Relaxed crystal structures

LiGeReO6 (P312), relaxed in r2SCAN:
{"group": "P312", "cell": {"a": 4.984, "c": 4.648}, "sites": [["Li", "1a", 0, 0, 0], ["Ge", "1d", "1/3", "2/3", 0.5], ["Re", "1f", "2/3", "1/3", 0.5], ["O", "6l", 0.3732, 0.0019, 0.2774]]}

LiInGeO4 (Imma), relaxed in r2SCAN:
{"group": "Imma", "cell": {"a": 6.348, "b": 5.822, "c": 8.652}, "sites": [["Li", "4e", 0, 0.25, 0.3562], ["Ge", "4a", 0, 0, 0], ["In", "4d", 0.25, 0.25, 0.75], ["O", "8h", 0, -0.0061, 0.2188], ["O", "8i", 0.2051, 0.25, -0.0001]]}

Li2GeWO6 (C2), relaxed in r2SCAN:
{"group": "C2", "cell": {"a": 5.138, "b": 8.622, "c": 5.348, "beta": 114.94}, "sites": [["Li", "4c", 0.1662, 0, 0.3662], ["Ge", "2a", 0, 0.3317, 0], ["W", "2a", 0, 0.6724, 0], ["O", "4c", 0.7128, -0.0025, 0.2298], ["O", "4c", 0.2711, 0.182, 0.2078], ["O", "4c", 0.2778, 0.8188, 0.2096]]}
